Relaxed structures: amorphous Fe42B33Co25

A learned potential made each cell by melting and quenching, and DFT then relaxed it at 0 K.

A cell of the glass, with its volume free (33 B, 25 Co and 42 Fe atoms), relaxed in r2SCAN:
100
Lattice="9.7897 0 0 0 9.7897 0 0 0 9.7897" pbc="T T T"
B 4.229 6.35 -0.001
B 6.779 8.598 0.372
Co 3.315 2.075 0.484
Fe 3.022 4.564 0.456
Fe 7.154 5.019 0.657
B 9.48 2.094 0.837
Fe 7.443 2.346 0.79
Fe 2.607 7.063 0.894
Co 0.652 8.335 0.894
Co 8.47 0.179 1.134
Fe 4.718 8.171 1.108
Co 5.268 3.259 1.177
Fe 5.783 0.652 1.295
Fe 8.551 6.973 1.292
B 3.798 0.226 1.399
Fe 1.298 0.908 1.445
Co 0.88 5.644 1.355
B 6.502 7.04 1.431
Fe 8.957 4.032 1.754
Fe 4.969 5.639 1.839
Fe 1.642 3.254 2.186
B 6.88 3.707 2.307
B 3.733 3.779 2.396
B 9.329 8.707 2.487
Fe 7.037 8.624 2.645
Co 2.571 9.001 2.603
B 3.754 7.264 2.732
Fe 3.877 1.691 2.871
Fe 9.324 1.956 2.948
Co 2.811 5.476 2.927
B 5.513 7.267 2.972
Fe 7.161 5.82 3.1
Fe 6.817 1.517 3.17
Fe 1.114 7.233 3.198
B 1.748 1.561 3.425
Co 4.786 9.123 3.469
B 8.415 0.099 3.599
Co 5.371 3.745 3.707
Fe 0.325 4.798 3.76
Co 0.593 0.001 3.878
Fe 7.884 3.589 4.111
Fe 8.697 7.768 4.199
Fe 2.695 3.489 4.408
B 5.125 0.963 4.46
B 2.099 5.753 4.731
Co 3.416 7.396 4.71
Co 2.867 0.611 4.877
B 6.339 5.189 4.856
Co 6.128 7.295 4.961
Fe 0.711 2.386 5.074
B 0.383 6.52 5.143
Fe 6.916 9.588 5.125
B 6.341 1.939 5.208
Fe 8.293 5.64 5.385
B 9.015 9.545 5.384
Fe 4.284 5.094 5.526
Fe 1.246 8.341 5.555
Fe 4.354 2.353 5.727
Co 8.305 1.749 5.824
B 8.892 3.756 5.976
Co 0.931 4.802 6.103
Fe 4.707 9.263 6.09
Fe 6.578 3.667 6.166
B 4.64 7.107 6.488
B 2.161 1.761 6.585
Fe 8.601 7.797 6.589
Fe 2.533 6.551 6.708
Fe 6.409 5.975 6.945
B 8.05 0.016 6.985
Fe 0.374 0.366 6.996
B 0.4 6.544 6.995
B 4.813 3.658 7.206
Co 2.739 9.575 7.191
Co 6.433 1.314 7.395
Fe 0.361 2.963 7.435
Fe 2.683 3.665 7.383
B 8.056 3.075 7.475
Fe 6.425 8.451 7.537
Fe 8.629 5.186 7.746
Fe 3.967 1.661 7.923
Co 4.268 5.435 8.01
Co 1.118 8.051 8.19
Fe 3.795 7.78 8.347
Fe 6.428 3.69 8.591
Co 1.437 5.543 8.569
Fe 8.676 1.446 8.66
Fe 1.65 1.453 8.687
Co 8.557 8.592 8.875
B 4.37 3.441 8.972
Co 4.992 9.678 8.971
B 8.527 3.627 9.232
Co 6.108 6.756 9.222
B 7.012 0.38 9.305
B 0.021 6.796 9.341
B 0.375 9.776 9.334
B 5.635 1.87 9.359
Co 0.889 3.456 9.719
B 5.172 4.871 9.729
Co 2.612 9.365 9.718
B 9.241 5.209 9.764

A cell of the glass, with its volume free (33 B, 25 Co and 42 Fe atoms), relaxed in r2SCAN:
100
Lattice="9.7739 0 0 0 9.7739 0 0 0 9.7739" pbc="T T T"
Fe 4.727 2.108 0.078
B 1.784 7.741 0.091
B 5.175 4.159 0.29
Co 4.992 7.77 0.302
Co 0.132 8.977 0.303
B 6.319 0.865 0.417
Fe 2.839 3.586 0.546
Co 2.765 9.505 0.452
Fe 6.954 5.557 0.73
B 7.885 7.906 0.674
B 4.747 0.136 0.876
Fe 1.198 1.716 1.033
Fe 6.754 2.995 0.982
Co 1.844 5.827 0.969
Fe 9.267 6.46 1.163
B 3.176 7.399 1.236
Fe 8.23 0.993 1.281
Co 4.243 5.593 1.298
B 1.12 4.048 1.647
Co 8.899 3.595 1.707
Co 6.502 8.99 1.682
B 4.721 3.446 1.894
B 8.834 8.634 2.069
Co 3.336 1.855 2.235
Fe 1.319 8.071 2.177
Fe 5.677 1.322 2.498
Fe 3.888 8.938 2.496
B 2.208 0.244 2.718
B 8.102 5.105 2.668
Co 5.152 7.052 2.782
Fe 2.989 4.285 2.902
Fe 7.47 7.178 2.857
Fe 0.253 0.328 2.961
B 8.94 2.039 2.959
Fe 5.939 4.938 3.088
Co 0.992 2.848 3.205
Fe 0.57 5.378 3.199
Co 2.77 6.633 3.286
Fe 7.801 0.197 3.624
Fe 7.158 2.947 3.578
B 9.06 3.848 3.843
Co 9.571 7.593 3.974
B 2.79 2.652 4.127
Co 5.809 9.009 4.19
Fe 3.887 0.661 4.325
Fe 4.831 2.971 4.301
B 4.072 7.708 4.452
B 6.183 1.27 4.615
Co 7.992 5.597 4.631
Co 2.072 8.736 4.552
Co 1.62 1.198 4.727
B 2.003 5.35 4.733
Fe 4.159 5.301 4.84
B 7.747 8.187 4.808
Fe 8.973 1.916 5.068
Fe 6.099 6.918 5.246
B 8.247 3.844 5.437
Co 9.469 9.428 5.428
B 6.245 4.621 5.46
Co 0.964 3.543 5.579
Fe 0.258 5.793 5.876
Co 2.543 6.992 5.949
Co 6.736 2.634 6.091
Fe 3.194 2.594 6.154
Co 4.344 8.595 6.196
B 2.967 0.412 6.265
Fe 5.046 1.001 6.333
B 0.753 7.864 6.277
B 4.932 3.826 6.402
Fe 7.055 9.535 6.387
Fe 8.384 7.411 6.633
B 7.186 5.677 6.679
Fe 2.526 4.92 6.768
Fe 0.994 1.167 6.868
B 8.558 1.108 7.07
Fe 4.874 5.951 7.053
Fe 8.881 3.28 7.309
B 0.618 4.714 7.618
B 5.08 2.485 7.692
Fe 2.382 8.734 7.794
Fe 9.643 9.114 7.781
B 4.432 7.846 7.973
Co 3.236 1.324 8.23
Fe 1.608 2.907 8.218
Fe 6.412 4.213 8.223
Co 3.964 4.014 8.306
Co 8.456 5.506 8.302
Fe 0.804 6.765 8.28
Fe 6.518 7.151 8.257
Fe 6.974 1.851 8.445
Fe 5.157 9.693 8.483
B 2.037 4.93 8.797
B 1.379 0.624 8.926
Fe 3.278 6.539 8.879
B 8.651 7.49 8.92
Fe 7.553 9.349 8.918
Fe 9.306 1.641 9.034
B 5.158 5.682 9.212
B 8.168 3.641 9.38
Co 0.309 4.237 9.579

A cell of the glass, with its volume free (33 B, 25 Co and 42 Fe atoms), relaxed in r2SCAN:
100
Lattice="9.7956 0 0 0 9.7956 0 0 0 9.7956" pbc="T T T"
B 0.187 7.853 0.08
Co 3.743 1.093 0.366
Co 6.233 1.774 0.386
Fe 0.341 4.115 0.441
B 3.418 3.184 0.594
Co 8.759 6.29 0.63
Fe 4.295 6.372 0.665
Co 5.12 4.137 0.806
Co 6.456 7.806 0.778
Fe 7.68 3.67 1.054
Fe 1.51 9.449 1.077
Fe 1.768 7.029 1.229
Co 8.563 1.353 1.363
Fe 1.815 2.095 1.383
B 6.85 0 1.577
Fe 4.151 8.617 1.709
B 5.17 0.72 1.8
Fe 8.791 8.436 1.777
Fe 6.746 5.752 1.95
Fe 2.534 4.482 2.159
B 8.813 4.952 2.16
B 3.409 0.679 2.364
Co 4.227 2.585 2.434
B 5.082 6.917 2.479
Fe 0.148 3.24 2.636
B 6.064 3.875 2.553
B 3.275 6.7 2.637
Co 6.538 2.004 2.833
Co 0.687 5.75 2.874
Fe 0.367 0.759 3.033
Co 4.613 5.094 3.18
Fe 6.504 8.107 3.238
Co 7.834 0.074 3.495
B 8.491 1.992 3.456
Fe 8.39 6.518 3.507
Fe 2.498 8.855 3.463
Co 2.37 1.778 3.765
Fe 7.897 3.983 3.832
Fe 0.263 8.294 3.811
Fe 5.028 0.284 3.927
B 3.296 3.658 4.008
B 1.504 3.853 4.054
B 5.86 3.773 4.345
Fe 4.26 7.409 4.413
Fe 2.388 5.777 4.544
Fe 6.42 5.929 4.683
B 1.254 0.309 4.858
B 0.162 6.592 4.943
Fe 0.038 2.635 5.009
Fe 7.134 1.959 5.21
Fe 4.62 2.38 5.193
B 6.709 9.5 5.236
B 6.017 7.874 5.286
Fe 3.21 0.074 5.541
Fe 9.04 0.204 5.451
Fe 4.287 4.762 5.591
B 0.995 4.537 5.651
Fe 8.045 7.726 5.668
Fe 2.379 2.848 5.921
Co 8.816 5.253 5.944
B 5.507 0.81 6.071
Fe 0.904 8.288 6.138
B 8.274 3.377 6.406
Co 6.536 4.279 6.377
B 0.951 6.14 6.47
Fe 3.062 7.282 6.512
B 8.793 1.831 6.724
Fe 5.012 8.813 6.848
Co 1.201 1.025 6.853
Fe 5.336 6.484 6.862
B 4.01 3.182 7.107
B 7.359 6.037 7.116
Co 7.229 0.297 7.166
Fe 2.485 4.905 7.201
Fe 0.384 3.4 7.393
B 8.805 8.748 7.367
B 2.466 9.212 7.386
Co 5.904 2.315 7.532
Fe 3.882 1.056 7.616
B 9.175 0.597 7.793
Fe 9.129 6.838 8.039
Co 6.961 7.865 8.049
Co 4.688 4.578 8.256
Fe 8.373 4.559 8.412
B 0.735 5.127 8.441
B 3.688 6.431 8.415
Co 1.628 6.866 8.421
Co 0.723 9.078 8.491
Fe 2.45 2.748 8.575
Co 8.066 2.229 8.668
B 2.242 0.576 8.832
B 5.134 7.443 8.853
B 4.651 2.665 9.088
B 6.369 3.598 9.088
Co 3.306 8.521 9.104
Co 6.579 5.766 9.172
Fe 0.43 1.599 9.327
Fe 5.564 9.548 9.268
Fe 8.209 9.441 9.498
Co 2.583 4.953 9.627

A cell of the glass, with its volume free (33 B, 25 Co and 42 Fe atoms), relaxed in r2SCAN:
100
Lattice="9.7947 0 0 0 9.7947 0 0 0 9.7947" pbc="T T T"
B 2.402 1.163 0.142
Fe 6.11 3.149 0.099
B 4.577 4.75 0.066
B 2.078 6.911 0.19
Co 2.733 8.984 0.211
B 8.976 6.283 0.272
Fe 5.287 8.692 0.381
Fe 0.218 8.072 0.486
Co 0.845 2.092 0.837
Fe 3.426 3.07 0.768
B 1.601 3.943 0.832
Fe 7.88 4.617 0.808
B 3.625 7.383 0.977
B 9.358 0.458 1.06
Fe 5.807 5.944 1.125
Fe 7.472 9.529 1.191
Fe 0.677 5.655 1.366
B 9.671 3.72 1.521
B 1.218 9.779 1.454
Co 8.211 2.275 1.698
Fe 3.246 5.356 1.687
Fe 5.56 1.532 1.82
B 5.183 4.017 1.81
B 6.504 7.767 1.8
B 3.844 8.979 1.942
Co 2.936 0.97 2.097
Fe 8.233 6.727 2.127
Co 1.995 7.689 2.318
B 6.783 4.917 2.628
Fe 4.603 7.223 2.663
Fe 1.479 3.593 2.896
Co 0.306 1.311 2.967
Fe 9.515 8.775 2.952
Co 5.703 9.245 3.03
B 1.711 5.688 3.121
B 7.49 8.324 3.13
Fe 3.898 3.015 3.189
Co 8.729 4.484 3.205
B 0.272 6.699 3.193
B 1.677 9.545 3.306
Co 6.559 3.066 3.456
Fe 4.934 5.098 3.623
B 8.591 2.577 3.657
Fe 7.549 0.78 3.778
Fe 3.491 8.877 4.071
Fe 4.841 1.231 4.333
Fe 3.062 6.421 4.422
Fe 2.426 1.395 4.53
B 0.562 0.225 4.631
Fe 8.613 7.065 4.732
Co 5.66 7.284 4.696
Co 0.609 5.333 4.759
B 7.198 8.62 4.775
Fe 0.406 2.685 4.922
Fe 6.943 5.255 4.876
Co 1.171 7.957 4.956
Co 2.748 4.005 5.053
B 6.511 1.773 5.425
Co 5.263 3.375 5.517
Fe 7.948 3.188 5.693
Co 8.782 9.491 5.682
B 3.729 0.077 5.801
Fe 5.886 9.635 5.904
B 1.871 2.543 6.339
Fe 4.738 5.529 6.307
Fe 3.968 7.824 6.257
B 0.391 6.488 6.373
Fe 1.533 0.349 6.52
B 7.675 1.102 6.629
Fe 6.957 7.406 6.638
Fe 3.795 1.831 6.717
Fe 2.397 6.003 6.708
Co 8.428 5.539 6.765
Co 0.796 4.252 6.918
B 6.416 4.296 6.878
B 2.859 3.894 7.07
Fe 9.607 2.095 7.228
Fe 9.313 8.039 7.493
B 8.834 0.258 7.644
Fe 6.089 1.992 7.601
Co 1.944 8.069 7.912
Co 4.425 9.307 7.856
Fe 4.532 3.68 8.138
Co 7.783 3.629 8.151
Co 6.925 9.419 8.183
B 2.697 0.449 8.328
B 5.676 7.669 8.259
Co 2.051 2.463 8.38
Co 6.207 5.584 8.455
Fe 0.53 6.202 8.522
B 8.25 5.518 8.73
Fe 0.689 0.301 8.921
Co 3.983 6.753 8.902
Fe 2.451 4.908 8.997
Fe 0.045 3.906 9.192
B 8.643 9.226 9.233
Co 4.314 1.322 9.348
Fe 8.202 1.564 9.269
B 6.247 0.907 9.638
Fe 7.402 7.417 9.564
